Relaxed structures from a DFT study of interstitial F at the threading screw (c-type) dislocation in GaN (P63mc)

They can include metastable forms and reference structures, such as a clean host or a free molecule. Learned potentials proposed many of the starting structures, and made any amorphous part.

The defect in the dipole's cell (FGa336N336, charge +1), relaxed in r2SCAN:
673
Lattice="17.5781 -19.2567 2.5678 20.6375 19.2567 -2.5087 0 0 10.3674" pbc="T T T"
N 15.384 13.297 -1.386
N 16.967 10.533 -1.338
N 23.317 10.555 -1.308
N 24.898 13.328 -1.298
N 20.144 10.545 -1.245
N 18.556 13.303 -1.192
N 21.729 13.317 -1.166
N 20.134 16.075 -0.954
N 23.301 16.09 -0.997
Ga 13.749 8.699 -0.913
Ga 26.521 8.735 -0.895
Ga 15.349 11.447 -0.796
Ga 15.343 5.95 -0.657
Ga 24.93 5.982 -0.681
Ga 16.943 8.7 -0.683
Ga 23.333 8.722 -0.671
Ga 24.926 11.478 -0.738
Ga 20.14 8.711 -0.599
Ga 18.542 11.45 -0.619
Ga 21.736 11.464 -0.601
Ga 16.949 14.195 -0.573
Ga 18.542 5.961 -0.509
Ga 21.738 5.971 -0.513
Ga 20.138 14.205 -0.464
Ga 23.327 14.22 -0.515
N 4.25 3.242 -0.254
Ga 16.951 3.214 -0.325
Ga 20.144 3.223 -0.275
Ga 23.336 3.236 -0.335
Ga 18.545 16.949 -0.247
Ga 21.719 16.962 -0.231
Ga 12.194 0.465 0.018
Ga 15.378 0.469 -0.008
Ga 18.561 0.471 0.007
Ga 21.742 0.48 0.017
Ga 24.93 0.501 0.004
N 32.738 3.167 0.027
N 7.497 3.233 0.057
N 9.264 0.393 0.231
Ga 2.634 2.289 0.227
Ga 5.83 2.288 0.349
Ga 23.375 -2.267 0.412
Ga 34.427 2.256 0.381
N 28.275 -3.132 0.534
Ga 13.819 -2.28 0.48
N 9.053 5.953 0.504
N 31.245 6.017 0.463
N 29.549 3.413 0.599
Ga 26.593 -2.226 0.692
N 10.619 8.707 0.702
N 29.654 8.746 0.729
Ga 24.976 -5.017 0.801
N 8.947 -3.142 0.77
Ga 31.077 2.284 0.754
N 10.74 3.218 0.807
Ga 32.851 5.01 0.84
N 7.429 -5.921 0.912
Ga 12.24 -5.018 0.904
Ga 10.631 -2.239 0.934
Ga 9.052 2.388 0.87
Ga 7.394 5.032 0.873
N 28.036 6.012 0.923
N 12.221 5.949 0.973
N 13.791 8.703 1.043
Ga 10.65 -7.762 1.135
Ga 26.566 -7.78 1.095
N 29.494 0.843 1.086
N 26.472 8.748 1.06
Ga 28.157 -4.994 1.22
N 31.416 -3.178 1.161
Ga 8.985 7.778 1.154
N 15.386 11.45 1.158
N 24.894 11.501 1.217
N 5.817 -3.163 1.309
N 26.503 3.136 1.339
Ga 29.709 5.137 1.312
N 15.37 5.925 1.299
N 24.908 5.942 1.274
N 16.963 8.69 1.272
N 23.315 8.715 1.283
N 18.554 11.459 1.333
Ga 9.061 -4.98 1.357
N 13.797 3.142 1.438
Ga 10.582 5.026 1.392
N 18.551 5.934 1.446
N 21.733 5.941 1.442
N 20.141 8.702 1.354
N 21.727 11.476 1.353
N 16.977 14.218 1.38
N 23.308 14.253 1.44
Ga 7.476 -7.764 1.491
Ga 29.738 -7.789 1.456
N 34.55 -3.186 1.514
Ga 12.163 7.788 1.54
Ga 28.102 7.838 1.54
N 20.14 14.232 1.489
Ga 29.801 -2.211 1.559
N 16.965 3.17 1.631
N 23.328 3.171 1.621
Ga 31.338 -5.046 1.7
N 7.165 -0.369 1.657
N 20.144 3.181 1.681
Ga 13.754 10.539 1.652
Ga 26.518 10.578 1.71
N 18.552 16.989 1.707
N 21.717 17.002 1.724
Ga 5.877 -5.028 1.778
N 1.047 -0.412 1.846
N 4.174 -0.39 1.8
N 33.005 -0.39 1.847
Ga 28.157 2.264 1.833
Ga 26.537 5.045 1.805
Ga 15.345 7.785 1.841
Ga 24.933 7.806 1.841
Ga 15.364 13.264 1.844
Ga 7.399 -2.25 1.883
N 36.123 -0.42 1.909
N 29.908 -0.246 1.886
N 15.398 0.399 1.947
Ga 13.749 5.03 1.869
Ga 16.949 10.529 1.892
Ga 23.336 10.556 1.922
Ga 24.929 13.322 1.931
N 12.243 0.295 1.973
N 18.552 0.422 1.961
N 21.685 0.427 1.97
N 24.779 0.368 1.963
Ga 18.544 7.792 1.996
Ga 21.74 7.8 1.998
Ga 20.143 10.542 1.985
Ga 18.548 13.28 2.038
F 27.398 0.242 2.111
Ga 12.225 2.223 2.052
Ga 16.946 5.045 2.097
Ga 23.339 5.053 2.082
Ga 21.738 13.298 2.064
N 18.607 -16.024 2.246
Ga 4.256 -2.278 2.182
Ga 32.953 -2.304 2.151
N 2.624 2.353 2.183
Ga 20.142 5.053 2.162
Ga 23.328 16.057 2.231
N 15.378 -16.038 2.304
N 17.002 -2.336 2.28
N 20.181 -2.333 2.271
Ga 8.805 0.346 2.304
Ga 15.372 2.291 2.317
Ga 24.918 2.275 2.286
N 34.455 2.347 2.34
N 5.808 2.383 2.299
Ga 20.137 16.036 2.275
N 13.829 -2.358 2.431
N 23.365 -2.347 2.373
Ga 18.55 2.303 2.398
Ga 21.73 2.31 2.399
N 16.995 -13.295 2.5
N 20.209 -13.288 2.509
N 18.601 -5.077 2.489
N 21.792 -5.082 2.547
N 18.603 -10.555 2.606
N 17.004 -7.817 2.63
N 20.203 -7.817 2.622
N 15.413 -5.079 2.583
Ga 2.618 0.464 2.584
Ga 5.724 0.477 2.58
N 13.78 -13.302 2.651
N 23.425 -13.289 2.691
N 15.399 -10.558 2.681
N 21.81 -10.555 2.686
N 26.551 -2.425 2.65
Ga 16.977 -0.453 2.702
Ga 20.117 -0.452 2.71
Ga 23.207 -0.453 2.748
Ga 34.571 0.448 2.675
Ga 31.577 0.531 2.738
Ga 37.694 0.455 2.661
N 31.248 2.41 2.697
Ga 17.011 -16.974 2.795
N 13.813 -7.809 2.791
N 23.401 -7.823 2.764
N 24.978 -5.108 2.754
Ga 13.833 -0.456 2.752
N 8.966 2.274 2.826
N 7.423 5.063 2.826
N 32.848 5.09 2.796
N 25.015 -10.552 2.922
N 12.209 -10.519 2.903
N 12.229 -5.087 2.856
N 10.675 -2.418 2.894
Ga 18.589 -3.21 2.984
Ga 21.754 -3.216 3.032
Ga 26.071 -0.635 2.972
Ga 4.207 3.214 2.973
Ga 15.411 -14.233 3.122
Ga 18.605 -14.224 3.056
Ga 21.793 -14.221 3.145
N 10.609 -7.764 3.092
N 26.599 -7.8 3.051
Ga 15.43 -3.21 3.067
Ga 10.713 -0.532 3.105
N 9.031 7.77 3.112
Ga 17.011 -11.477 3.235
Ga 20.196 -11.473 3.241
Ga 17.014 -5.967 3.205
Ga 20.186 -5.967 3.191
N 28.187 -5.048 3.174
Ga 24.913 -3.266 3.229
Ga 32.898 3.223 3.221
Ga 15.424 -8.724 3.34
Ga 18.603 -8.721 3.259
Ga 21.783 -8.723 3.33
Ga 23.356 -5.98 3.329
N 9.007 -4.987 3.318
Ga 7.38 3.182 3.269
N 29.639 5.053 3.273
Ga 13.823 -11.474 3.383
Ga 23.382 -11.471 3.405
N 29.781 -7.789 3.413
N 7.429 -7.747 3.449
Ga 13.848 -5.97 3.382
Ga 12.296 -3.237 3.361
N 10.627 4.975 3.353
Ga 24.969 -8.719 3.548
N 29.88 -2.431 3.483
N 12.203 7.757 3.498
N 28.065 7.806 3.495
Ga 12.241 -8.691 3.566
Ga 26.548 -5.963 3.628
N 13.786 10.534 3.608
Ga 10.661 -11.43 3.675
Ga 10.652 -5.927 3.721
N 31.4 -5.065 3.65
N 5.842 -4.977 3.736
Ga 28.153 -3.217 3.733
Ga 8.979 5.926 3.728
Ga 31.3 5.964 3.695
N 26.486 10.568 3.665
N 7.428 -2.167 3.842
N 27.995 2.24 3.765
N 13.796 4.99 3.826
N 26.468 5.028 3.759
N 15.375 7.767 3.796
N 24.899 7.794 3.796
N 16.963 10.538 3.846
N 15.371 13.309 3.796
Ga 9.062 -8.68 3.895
Ga 28.148 -8.716 3.879
Ga 29.659 3.221 3.858
N 18.553 7.78 3.949
Ga 10.571 8.698 3.929
N 20.141 10.547 3.938
N 23.315 10.557 3.876
N 24.896 13.329 3.886
Ga 29.739 -5.964 4.048
Ga 9.078 -3.161 3.976
Ga 29.743 -0.618 4.04
N 12.241 2.18 3.997
Ga 10.564 3.14 3.999
N 23.31 5.03 4.036
N 21.728 7.788 3.951
Ga 29.702 8.73 3.955
N 18.55 13.306 3.991
N 21.725 13.318 4.018
Ga 7.476 -5.924 4.141
N 32.983 -2.279 4.099
N 4.256 -2.23 4.138
N 16.966 5.014 4.052
N 20.141 5.026 4.116
Ga 28.106 5.983 4.145
N 24.881 2.257 4.241
Ga 12.153 5.933 4.201
N 20.123 16.077 4.23
N 23.297 16.092 4.187
N 15.38 2.25 4.271
Ga 13.748 8.7 4.27
Ga 26.519 8.734 4.291
Ga 31.364 -3.275 4.396
N 18.555 2.265 4.353
N 21.726 2.27 4.354
Ga 15.344 11.454 4.386
Ga 24.925 11.478 4.447
Ga 5.898 -3.173 4.535
N 2.654 0.504 4.536
N 5.853 0.54 4.512
Ga 26.514 3.242 4.54
Ga 15.342 5.951 4.527
Ga 24.926 5.982 4.501
Ga 16.941 8.703 4.501
Ga 23.332 8.723 4.512
N 34.524 0.484 4.626
N 37.69 0.493 4.614
Ga 20.138 8.713 4.584
Ga 18.54 11.453 4.563
Ga 21.735 11.465 4.583
Ga 16.941 14.197 4.609
Ga 34.534 -3.242 4.738
N 13.77 -0.506 4.707
N 16.964 -0.491 4.656
N 20.135 -0.488 4.664
N 23.281 -0.487 4.706
N 31.333 0.385 4.681
Ga 13.739 3.203 4.661
Ga 18.54 5.964 4.675
Ga 21.734 5.974 4.671
Ga 20.134 14.206 4.719
Ga 23.325 14.221 4.669
N 17.013 -16.916 4.753
N 26.33 -0.514 4.837
Ga 27.958 0.484 4.834
Ga 23.324 3.24 4.838
N 18.583 -3.232 4.938
Ga 7.509 -0.4 4.897
N 4.253 3.244 4.93
Ga 16.947 3.216 4.858
Ga 20.137 3.226 4.909
Ga 18.53 16.948 4.936
N 18.605 -14.174 5.011
N 15.383 -3.232 5.023
N 21.779 -3.234 4.987
Ga 4.266 -0.448 5.035
Ga 21.713 16.962 4.953
N 15.406 -14.178 5.077
N 21.802 -14.164 5.099
N 20.198 -5.972 5.144
Ga 1.072 -0.462 5.077
Ga 32.946 -0.525 5.072
Ga 36.113 -0.479 5.14
N 10.463 -0.402 5.085
N 17.003 -11.443 5.188
N 20.205 -11.44 5.194
N 18.603 -8.708 5.212
N 16.996 -5.97 5.159
N 24.976 -3.245 5.185
Ga 12.193 0.466 5.203
Ga 15.373 0.47 5.177
Ga 18.546 0.473 5.195
Ga 21.7 0.484 5.216
N 7.498 3.234 5.241
N 32.833 3.223 5.181
N 13.803 -11.44 5.337
N 15.4 -8.706 5.293
N 21.806 -8.711 5.284
N 13.791 -5.96 5.337
N 23.4 -5.977 5.285
N 12.161 -3.203 5.324
Ga 24.812 0.531 5.254
N 23.41 -11.448 5.36
N 9.263 0.393 5.415
Ga 2.639 2.29 5.411
Ga 15.43 -16.054 5.526
Ga 18.609 -16.048 5.474
N 12.197 -8.694 5.522
N 25.011 -8.718 5.505
Ga 16.992 -2.284 5.51
Ga 20.169 -2.284 5.5
Ga 5.832 2.289 5.534
N 10.608 -11.449 5.632
N 26.604 -5.959 5.587
Ga 23.343 -2.277 5.592
Ga 34.476 2.263 5.563
Ga 17.014 -13.302 5.729
Ga 20.195 -13.297 5.739
N 10.587 -5.93 5.681
Ga 18.596 -5.04 5.72
N 28.211 -3.17 5.694
Ga 13.816 -2.281 5.664
N 9.053 5.954 5.688
N 31.247 5.976 5.651
Ga 18.604 -10.548 5.837
N 28.194 -8.723 5.837
Ga 15.418 -5.037 5.814
Ga 21.777 -5.041 5.778
Ga 31.279 2.272 5.811
N 29.594 3.222 5.811
Ga 13.836 -13.295 5.874
Ga 23.377 -13.302 5.918
Ga 15.423 -10.546 5.911
Ga 21.788 -10.55 5.917
N 9.018 -8.692 5.851
Ga 17.012 -7.794 5.861
Ga 20.194 -7.796 5.853
Ga 26.509 -2.275 5.861
N 10.619 8.709 5.885
N 29.657 8.736 5.911
Ga 13.831 -7.787 6.023
Ga 23.378 -7.8 5.997
N 29.779 -5.947 6.006
Ga 24.952 -5.042 5.998
N 8.945 -3.142 5.955
N 10.741 3.218 5.991
Ga 32.884 5.025 6.037
Ga 12.242 -10.534 6.133
N 7.428 -5.922 6.097
Ga 12.239 -5.019 6.089
Ga 10.63 -2.24 6.118
Ga 9.052 2.388 6.055
Ga 7.395 5.033 6.057
N 28.063 5.973 6.096
Ga 24.976 -10.558 6.15
N 12.222 5.949 6.157
N 13.791 8.701 6.226
N 26.484 8.734 6.245
Ga 10.648 -7.763 6.32
Ga 26.559 -7.792 6.278
N 31.342 -3.142 6.344
Ga 8.985 7.779 6.338
N 15.389 11.44 6.339
Ga 28.132 -5.014 6.391
N 24.899 11.496 6.401
Ga 9.06 -4.98 6.541
N 5.814 -3.162 6.493
N 26.507 3.169 6.506
Ga 29.723 5.052 6.466
N 15.372 5.923 6.483
N 24.909 5.949 6.457
N 16.965 8.686 6.455
N 20.142 8.7 6.538
N 23.317 8.715 6.467
N 18.558 11.454 6.516
N 21.729 11.475 6.536
Ga 29.734 -7.792 6.64
N 13.799 3.141 6.622
Ga 10.582 5.026 6.576
N 18.553 5.931 6.63
N 21.734 5.942 6.625
N 16.985 14.204 6.562
N 23.311 14.252 6.623
Ga 7.476 -7.765 6.675
N 34.525 -3.184 6.693
Ga 29.67 -2.234 6.723
Ga 12.162 7.787 6.724
Ga 28.116 7.812 6.719
N 20.143 14.23 6.673
N 7.164 -0.369 6.841
N 16.97 3.167 6.816
N 23.337 3.179 6.799
Ga 13.755 10.536 6.836
Ga 31.318 -5.033 6.87
N 28.176 0.376 6.856
N 20.153 3.177 6.865
Ga 26.523 10.57 6.893
N 18.56 16.986 6.889
N 21.721 17.001 6.907
Ga 5.876 -5.028 6.962
N 1.037 -0.412 7.031
N 4.17 -0.389 6.984
N 32.952 -0.405 7.016
Ga 28.163 2.32 6.963
Ga 26.54 5.058 6.982
Ga 15.346 7.783 7.025
Ga 24.935 7.809 7.025
Ga 15.374 13.248 7.027
Ga 7.397 -2.25 7.067
N 36.096 -0.421 7.095
N 15.406 0.398 7.133
N 18.576 0.42 7.15
Ga 13.75 5.029 7.053
Ga 16.953 10.523 7.076
Ga 23.338 10.556 7.105
Ga 24.932 13.319 7.114
N 12.246 0.294 7.158
N 21.755 0.425 7.17
N 24.938 0.429 7.196
Ga 12.227 2.223 7.237
Ga 18.546 7.789 7.18
Ga 21.742 7.801 7.182
Ga 20.146 10.539 7.169
Ga 18.556 13.272 7.222
Ga 21.741 13.297 7.247
Ga 32.92 -2.313 7.333
N 29.407 -0.289 7.268
Ga 16.948 5.043 7.282
Ga 20.145 5.051 7.347
Ga 23.34 5.06 7.265
N 18.617 -16.021 7.43
Ga 4.253 -2.278 7.366
N 2.623 2.353 7.367
Ga 23.33 16.056 7.414
N 15.407 -16.028 7.484
N 17.008 -2.336 7.464
N 20.195 -2.328 7.455
N 23.393 -2.322 7.548
Ga 8.805 0.346 7.489
Ga 15.376 2.29 7.502
Ga 24.944 2.336 7.481
N 34.447 2.338 7.526
N 5.808 2.384 7.483
Ga 20.143 16.035 7.458
N 13.831 -2.358 7.615
Ga 18.558 2.302 7.584
Ga 21.748 2.312 7.586
N 17.004 -13.289 7.683
N 20.214 -13.284 7.693
N 18.606 -5.073 7.673
N 21.802 -5.065 7.732
N 13.795 -13.29 7.833
N 18.607 -10.55 7.79
N 17.007 -7.814 7.814
N 20.208 -7.809 7.806
N 15.414 -5.079 7.767
N 26.615 -2.312 7.832
Ga 2.612 0.464 7.768
Ga 5.721 0.477 7.763
Ga 37.679 0.453 7.843
Ga 31.496 0.554 7.801
N 31.253 2.415 7.796
N 23.427 -13.287 7.876
N 15.403 -10.552 7.865
N 21.814 -10.547 7.872
Ga 13.838 -0.457 7.936
Ga 16.992 -0.453 7.886
Ga 20.161 -0.448 7.894
Ga 23.336 -0.435 7.936
Ga 26.558 -0.395 7.93
Ga 34.535 0.44 7.863
Ga 17.026 -16.973 7.981
N 13.812 -7.812 7.975
N 23.409 -7.801 7.952
N 12.229 -5.088 8.04
N 24.999 -5.044 7.954
N 8.966 2.274 8.01
N 7.424 5.064 8.01
N 32.852 5.073 7.995
N 12.205 -10.531 8.088
N 25.016 -10.548 8.106
N 10.675 -2.419 8.078
Ga 18.61 -14.221 8.241
N 26.598 -7.795 8.235
Ga 18.6 -3.205 8.167
Ga 21.781 -3.195 8.214
Ga 4.206 3.215 8.156
Ga 15.423 -14.226 8.305
Ga 21.796 -14.219 8.33
N 10.608 -7.767 8.276
Ga 15.434 -3.21 8.251
Ga 10.714 -0.533 8.288
N 9.032 7.772 8.296
Ga 17.015 -11.472 8.419
Ga 20.2 -11.468 8.425
Ga 18.607 -8.716 8.442
Ga 17.018 -5.964 8.389
Ga 20.195 -5.957 8.374
N 28.187 -5.053 8.353
Ga 24.972 -3.165 8.407
Ga 32.88 3.197 8.431
N 29.651 5.086 8.415
Ga 15.427 -8.72 8.524
Ga 21.79 -8.711 8.514
Ga 23.376 -5.948 8.511
N 9.008 -4.988 8.502
Ga 12.297 -3.238 8.545
Ga 7.38 3.182 8.453
N 10.628 4.975 8.537
Ga 13.83 -11.467 8.567
Ga 23.383 -11.468 8.59
N 7.432 -7.752 8.632
N 29.781 -7.792 8.597
Ga 13.848 -5.971 8.565
Ga 12.239 -8.697 8.749
Ga 24.97 -8.714 8.733
N 29.893 -2.511 8.697
N 12.203 7.757 8.682
N 28.07 7.807 8.675
Ga 26.546 -5.956 8.811
N 31.41 -5.09 8.82
N 13.788 10.534 8.792
N 26.488 10.568 8.847
Ga 10.657 -11.451 8.856
Ga 10.653 -5.929 8.905
N 5.844 -4.979 8.92
Ga 28.142 -3.238 8.931
N 28.039 2.296 8.926
N 26.481 5.034 8.943
Ga 8.979 5.927 8.912
Ga 31.306 5.981 8.875
N 7.429 -2.168 9.026
Ga 29.698 3.295 9.043
N 13.796 4.989 9.01
N 15.376 7.766 8.98
N 24.902 7.794 8.98
Ga 9.063 -8.688 9.078
Ga 28.147 -8.714 9.064
N 18.555 7.777 9.133
N 21.731 7.786 9.135
Ga 10.571 8.701 9.113
Ga 29.704 8.733 9.139
Ga 29.743 -5.969 9.232
Ga 9.078 -3.162 9.159
Ga 29.881 -0.729 9.193
N 12.242 2.18 9.182
Ga 10.565 3.14 9.183
N 16.968 5.013 9.236
N 23.316 5.027 9.219
Ga 7.478 -5.927 9.324
N 33.009 -2.317 9.274
N 4.258 -2.231 9.321
N 20.144 5.023 9.3
Ga 28.115 5.992 9.335
N 24.908 2.278 9.434
Ga 12.153 5.933 9.384
N 15.383 2.249 9.455
N 18.561 2.265 9.537
N 21.739 2.271 9.539
Ga 31.412 -3.328 9.598
Ga 5.899 -3.174 9.718
N 31.383 0.267 9.673
N 2.653 0.504 9.719
N 5.853 0.539 9.695
Ga 26.53 3.268 9.75
N 16.974 -0.49 9.839
N 20.162 -0.485 9.845
N 34.517 0.473 9.81
N 37.687 0.492 9.795
Ga 13.741 3.202 9.845
N 17.009 -16.917 9.938
Ga 34.553 -3.26 9.923
N 13.773 -0.506 9.891
N 23.353 -0.481 9.881
N 26.615 -0.391 9.931
N 18.594 -3.228 10.122
Ga 7.509 -0.4 10.08
Ga 28.113 0.751 10.074
N 18.605 -14.174 10.195
N 15.388 -3.231 10.206
N 21.804 -3.222 10.171
Ga 32.955 -0.558 10.244
Ga 4.265 -0.448 10.218
N 15.406 -14.183 10.261
N 21.803 -14.163 10.283
N 17 -5.969 10.343
N 20.207 -5.966 10.328
Ga 1.071 -0.462 10.259
Ga 36.113 -0.48 10.322
N 10.464 -0.403 10.267
N 17.004 -11.444 10.373
N 20.208 -11.438 10.377
N 18.606 -8.705 10.395
N 25.04 -3.182 10.37
N 13.804 -11.444 10.523
N 23.412 -11.445 10.544
N 15.402 -8.706 10.477
N 21.813 -8.703 10.467
N 13.793 -5.959 10.52
N 23.419 -5.956 10.467
N 12.164 -3.203 10.508
Ga 15.421 -16.06 10.714
Ga 18.606 -16.049 10.659
N 12.2 -8.691 10.704
N 25.017 -8.709 10.69
Ga 16.998 -2.283 10.693
Ga 20.183 -2.281 10.682
N 10.615 -11.439 10.81
N 26.626 -5.939 10.771
Ga 17.013 -13.304 10.913
Ga 20.195 -13.296 10.922
N 10.589 -5.929 10.864
Ga 18.601 -5.038 10.903
Ga 18.605 -10.547 11.02
N 9.02 -8.69 11.034
N 28.197 -8.72 11.021
Ga 17.014 -7.793 11.045
Ga 20.198 -7.792 11.036
Ga 15.421 -5.036 10.997
Ga 21.787 -5.034 10.96
Ga 13.838 -13.3 11.063
Ga 23.378 -13.3 11.102
Ga 15.424 -10.547 11.095
Ga 21.791 -10.545 11.1
Ga 13.833 -7.784 11.206
Ga 23.385 -7.789 11.178
N 29.792 -5.942 11.191
Ga 24.978 -10.553 11.334
Ga 12.246 -10.529 11.315
